Relaxed structures: P-3m1 MgCl2(0001) on Fd-3m C(110)

4 cells of MgCl2(0001) on 5 of C(110), with [11-20] along [001]; the film is strained by +0.5% and −1.6% in the plane and +0.3% along its normal. The learned potential PET-MAD placed the film on the substrate, for up to three pairs of terminations. DFT then relaxed up to 6 Å on each side of the interface, with the rest of the substrate held and the rest of the film rigid, and the same atoms of each slab alone.

The interface (110 C, 32 Cl, 10 H and 16 Mg atoms), relaxed in r2SCAN+rVV10:
168
Lattice="0 3.5588 0 -12.5823 0 0 0 0 50.4" pbc="T T F"
H -10.067 1.197 6.772
H -7.551 1.197 6.772
H -5.034 1.197 6.772
H -2.518 1.197 6.772
H -0.001 1.197 6.772
H -11.325 3.25 6.772
H -8.808 3.25 6.772
H -6.292 3.25 6.772
H -3.775 3.25 6.772
H -1.259 3.25 6.772
C -10.066 1.797 7.683
C -7.55 1.797 7.683
C -5.033 1.797 7.683
C -2.517 1.797 7.683
C 0 1.797 7.683
C -11.324 2.65 7.683
C -8.808 2.65 7.683
C -6.291 2.65 7.683
C -3.775 2.65 7.683
C -1.258 2.65 7.683
C -11.325 0.003 8.911
C -8.808 0.003 8.911
C -6.292 0.003 8.911
C -3.775 0.003 8.911
C -1.259 0.003 8.911
C -10.066 0.886 8.912
C -7.55 0.886 8.912
C -5.033 0.886 8.912
C -2.517 0.886 8.912
C 0 0.886 8.912
C -10.066 1.778 10.168
C -7.549 1.778 10.168
C -5.033 1.778 10.168
C -2.516 1.778 10.168
C 0 1.778 10.168
C -11.325 2.669 10.167
C -8.808 2.669 10.167
C -6.292 2.669 10.167
C -3.775 2.669 10.167
C -1.259 2.669 10.167
C -11.324 0 11.422
C -8.808 0 11.422
C -6.291 0 11.422
C -3.775 0 11.422
C -1.258 0 11.422
C -10.066 0.89 11.422
C -7.549 0.89 11.422
C -5.033 0.89 11.422
C -2.517 0.89 11.422
C 0 0.89 11.422
C -10.066 1.779 12.68
C -7.549 1.779 12.68
C -5.033 1.779 12.68
C -2.517 1.779 12.68
C 0 1.779 12.68
C -11.324 2.669 12.68
C -8.808 2.669 12.68
C -6.291 2.669 12.68
C -3.775 2.669 12.68
C -1.258 2.669 12.68
C -11.324 0 13.938
C -8.808 0 13.938
C -6.291 0 13.938
C -3.775 0 13.938
C -1.258 0 13.938
C -10.066 0.89 13.938
C -7.549 0.89 13.938
C -5.033 0.89 13.938
C -2.517 0.89 13.938
C 0 0.89 13.938
C -10.066 1.779 15.196
C -7.549 1.779 15.196
C -5.033 1.779 15.196
C -2.517 1.779 15.196
C 0 1.779 15.196
C -11.324 2.669 15.196
C -8.808 2.669 15.196
C -6.291 2.669 15.196
C -3.775 2.669 15.196
C -1.258 2.669 15.196
C -11.324 0 16.455
C -8.808 0 16.455
C -6.291 0 16.455
C -3.775 0 16.455
C -1.258 0 16.455
C -10.066 0.89 16.455
C -7.549 0.89 16.455
C -5.033 0.89 16.455
C -2.517 0.89 16.455
C 0 0.89 16.455
C -10.067 1.786 17.702
C -7.55 1.784 17.705
C -5.035 1.785 17.705
C -2.517 1.784 17.706
C -0.002 1.783 17.704
C -11.326 2.667 17.703
C -8.807 2.668 17.705
C -6.293 2.669 17.703
C -3.775 2.666 17.704
C -1.26 2.67 17.707
C -11.327 0.04 18.995
C -8.812 0.037 18.998
C -6.292 0.037 18.999
C -3.775 0.039 18.995
C -1.26 0.035 19.004
C -10.068 0.857 18.997
C -7.552 0.854 18.997
C -5.034 0.857 18.998
C -2.515 0.856 19.001
C -0.004 0.857 19.001
C -10.068 1.889 20.049
C -6.297 2.559 20.046
C -7.554 1.88 20.059
C -5.035 1.888 20.055
C -2.52 1.888 20.054
C -0.003 1.885 20.058
C -11.326 2.565 20.05
C -8.808 2.566 20.055
C -3.778 2.568 20.055
C -1.262 2.563 20.059
Cl -9.421 1.082 23.361
Cl -3.138 1.078 23.362
Cl -12.566 2.901 23.38
Cl -6.283 2.896 23.369
Mg -5.232 1.106 24.745
Mg -8.373 2.872 24.744
Mg -2.082 2.869 24.741
Mg -11.512 1.11 24.751
Cl -7.324 1.098 26.127
Cl -1.029 1.094 26.119
Cl -10.461 2.885 26.129
Cl -4.176 2.88 26.117
Cl -9.394 1.118 29.219
Cl -3.103 1.118 29.219
Cl -12.539 2.897 29.219
Cl -6.248 2.897 29.219
Mg -11.486 1.118 30.592
Mg -5.195 1.118 30.592
Mg -8.341 2.898 30.592
Mg -2.05 2.898 30.592
Cl -7.289 1.118 31.966
Cl -0.998 1.118 31.966
Cl -10.434 2.897 31.966
Cl -4.143 2.897 31.966
Cl -9.394 1.118 35.082
Cl -3.103 1.118 35.082
Cl -12.539 2.897 35.082
Cl -6.248 2.897 35.082
Mg -11.486 1.118 36.456
Mg -5.195 1.118 36.456
Mg -8.341 2.898 36.456
Mg -2.05 2.898 36.456
Cl -7.289 1.118 37.829
Cl -0.998 1.118 37.829
Cl -10.434 2.897 37.829
Cl -4.143 2.897 37.829
Cl -9.37 1.116 40.924
Cl -3.079 1.116 40.924
Cl -12.516 2.896 40.924
Cl -6.224 2.896 40.924
Mg -11.464 1.117 42.296
Mg -5.173 1.117 42.296
Mg -8.319 2.897 42.296
Mg -2.028 2.897 42.296
Cl -7.265 1.118 43.682
Cl -0.974 1.118 43.682
Cl -10.41 2.897 43.682
Cl -4.119 2.897 43.682

The strained slab of P-3m1 MgCl2(0001) alone (32 Cl and 16 Mg atoms), relaxed in r2SCAN+rVV10:
48
Lattice="0 3.5588 0 -12.5823 0 0 0 0 33.6" pbc="T T F"
Cl -9.433 1.106 6.649
Cl -3.143 1.103 6.649
Cl -12.577 2.881 6.649
Cl -6.285 2.885 6.65
Mg -11.526 1.104 8.034
Mg -5.236 1.107 8.033
Mg -8.381 2.887 8.032
Mg -2.091 2.885 8.032
Cl -7.327 1.108 9.405
Cl -1.036 1.105 9.404
Cl -10.47 2.883 9.406
Cl -4.182 2.884 9.404
Cl -9.386 1.103 12.488
Cl -3.095 1.103 12.488
Cl -12.531 2.882 12.488
Cl -6.24 2.882 12.488
Mg -11.478 1.103 13.861
Mg -5.187 1.103 13.861
Mg -8.333 2.883 13.861
Mg -2.042 2.883 13.861
Cl -7.281 1.103 15.235
Cl -0.99 1.103 15.235
Cl -10.426 2.882 15.235
Cl -4.135 2.882 15.235
Cl -9.386 1.103 18.351
Cl -3.095 1.103 18.351
Cl -12.531 2.882 18.351
Cl -6.24 2.882 18.351
Mg -11.478 1.103 19.725
Mg -5.187 1.103 19.725
Mg -8.333 2.883 19.725
Mg -2.042 2.883 19.725
Cl -7.281 1.103 21.098
Cl -0.99 1.103 21.098
Cl -10.426 2.882 21.098
Cl -4.135 2.882 21.098
Cl -9.362 1.101 24.193
Cl -3.071 1.101 24.193
Cl -12.508 2.881 24.193
Cl -6.216 2.881 24.193
Mg -11.457 1.102 25.565
Mg -5.165 1.102 25.565
Mg -8.311 2.882 25.565
Mg -2.02 2.882 25.565
Cl -7.257 1.103 26.951
Cl -0.966 1.103 26.951
Cl -10.402 2.882 26.951
Cl -4.111 2.882 26.951
